Relaxed structures: Fm-3m YB12(111) on Fd-3m YRh2(111)

1 cell of YB12(111) on 1 of YRh2(111), with [01-1] along [10-1]; the film is strained by −0.1% and −0.1% in the plane and +0.1% along its normal. The learned potential PET-MAD placed the film on the substrate, for up to three pairs of terminations. DFT then relaxed up to 6 Å on each side of the interface, with the rest of the substrate held and the rest of the film rigid, and the same atoms of each slab alone.

The interface (36 B, 12 Rh and 9 Y atoms), relaxed in r2SCAN+rVV10:
57
Lattice="5.2905 0 0 -2.6452 4.5817 0 0 0 38.4" pbc="T T F"
Rh 1.311 0.756 7.301
Rh 3.977 0.752 7.296
Rh 2.642 3.064 7.299
Y -0.003 3.051 8.468
Rh 2.647 1.525 9.375
Y 2.644 4.578 9.819
Rh -1.303 2.3 11.462
Rh 1.306 2.297 11.466
Rh 0.001 4.558 11.463
Y 0 0 13.1
Rh 0.013 3.046 13.631
Y 2.652 1.522 14.19
Rh -1.336 3.824 15.749
Rh 0.001 1.502 15.754
Rh 1.344 3.826 15.754
Y 2.649 1.522 17.587
Y 0 3.052 18.05
Rh -2.617 4.563 18.225
B 1.765 0.031 19.826
B 3.549 0.008 19.835
B 0.914 1.492 19.778
B 4.41 1.5 19.835
B 1.807 3.04 19.778
B 3.497 3.033 19.826
B 0.871 0.529 21.343
B 2.618 3.558 21.343
B 4.377 0.525 21.36
Y -0.011 3.058 21.941
B 1.726 1.021 22.729
B 3.514 1.024 22.733
B 2.619 2.572 22.728
B -0.882 1.54 24.185
B 0.836 1.536 24.187
B -1.778 3.085 24.183
B 1.725 3.085 24.186
B -0.914 4.572 24.185
B 0.871 4.575 24.187
B 2.621 0.507 25.646
B 1.726 2.054 25.649
B 3.514 2.057 25.647
Y 5.266 0.011 26.349
B -0.918 2.554 27.036
B 0.865 2.552 27.037
B -0.027 4.096 27.033
B 1.73 0.032 28.492
B 3.516 0.032 28.483
B 0.872 1.516 28.492
B 4.372 1.516 28.486
B 1.763 3.06 28.493
B 3.477 3.06 28.493
B -0.027 2.067 29.942
B -0.897 3.566 29.947
B 0.834 3.571 29.942
Y 2.615 1.537 30.642
B -0.028 0.934 31.154
B -1.878 4.136 31.159
B 1.819 4.138 31.151

The strained slab of Fm-3m YB12(111) alone (36 B and 3 Y atoms), relaxed in r2SCAN+rVV10:
39
Lattice="5.2905 0 0 -2.6452 4.5817 0 0 0 25.6" pbc="T T F"
B -1.731 3.052 7.18
B 1.739 3.051 7.202
B -0.864 4.454 7.168
B 0.881 4.453 7.156
B 3.925 1.47 7.323
B 1.349 1.477 7.366
B 0.887 0.511 8.726
B 4.438 0.525 8.703
B 2.665 3.571 8.725
Y 0.018 3.017 9.376
B 1.781 0.995 10.114
B 3.552 1.006 10.113
B 2.662 2.553 10.11
B -0.836 1.509 11.565
B 0.882 1.505 11.567
B -1.732 3.055 11.563
B 1.771 3.054 11.566
B -0.868 4.541 11.565
B 0.917 4.545 11.567
B 2.667 0.476 13.027
B 1.773 2.024 13.029
B 3.56 2.026 13.027
Y -2.623 4.563 13.729
B -0.872 2.523 14.416
B 0.912 2.521 14.417
B 0.019 4.066 14.413
B 1.776 0.002 15.872
B 3.562 0.001 15.863
B 0.919 1.486 15.872
B 4.419 1.485 15.866
B 1.809 3.029 15.873
B 3.524 3.029 15.873
B 0.019 2.037 17.322
B -0.85 3.536 17.327
B 0.881 3.541 17.322
Y 2.662 1.506 18.022
B 0.019 0.904 18.534
B -1.831 4.105 18.539
B 1.866 4.107 18.531

The interface (36 B, 12 Rh and 9 Y atoms), relaxed in r2SCAN+rVV10:
57
Lattice="5.2905 0 0 -2.6452 4.5817 0 0 0 38.4" pbc="T T F"
Y 0.018 3.054 6.713
Rh 1.309 0.745 8.1
Rh 3.999 0.751 8.108
Rh 2.653 3.078 8.102
Y 0.001 3.056 9.839
Rh 2.645 1.528 10.181
Y -0.001 0 10.789
Rh 2.645 0 12.409
Rh -1.323 2.291 12.409
Rh 1.323 2.291 12.409
Y 0.002 0.002 14.077
Rh -0.004 3.059 14.543
Y 2.65 1.528 15.149
Rh 0.005 1.549 16.709
Rh -1.303 3.811 16.711
Rh 1.31 3.81 16.709
Y 2.641 1.535 18.434
Rh -0.001 0.006 18.863
B -0.86 1.548 20.355
B 0.857 1.546 20.354
B -1.744 3.074 20.355
B 1.739 3.075 20.354
B -0.884 4.563 20.356
B 0.88 4.561 20.355
B -0.002 1.042 21.883
B -1.753 4.072 21.882
B 1.747 4.07 21.883
Y 2.642 1.534 22.545
B -0.001 2.028 23.272
B -0.896 3.577 23.275
B 0.893 3.577 23.271
B 1.748 0.023 24.732
B 3.534 0.027 24.731
B 0.893 1.512 24.73
B 4.398 1.512 24.732
B 1.783 3.061 24.728
B 3.503 3.056 24.73
B -0.895 2.544 26.192
B 0.893 2.545 26.192
B -0.002 4.092 26.194
Y -0.002 0.005 26.894
B 2.643 0.505 27.583
B 3.535 2.05 27.579
B 1.753 2.05 27.581
B -0.859 1.531 29.028
B 0.854 1.532 29.031
B -1.752 3.078 29.038
B 1.744 3.079 29.038
B -0.895 4.563 29.037
B 0.887 4.564 29.038
B 1.777 1.036 30.487
B 3.51 1.042 30.487
B 2.641 2.538 30.493
Y -0.006 3.064 31.188
B 0.796 0.47 31.699
B 4.494 0.472 31.696
B 2.644 3.673 31.704
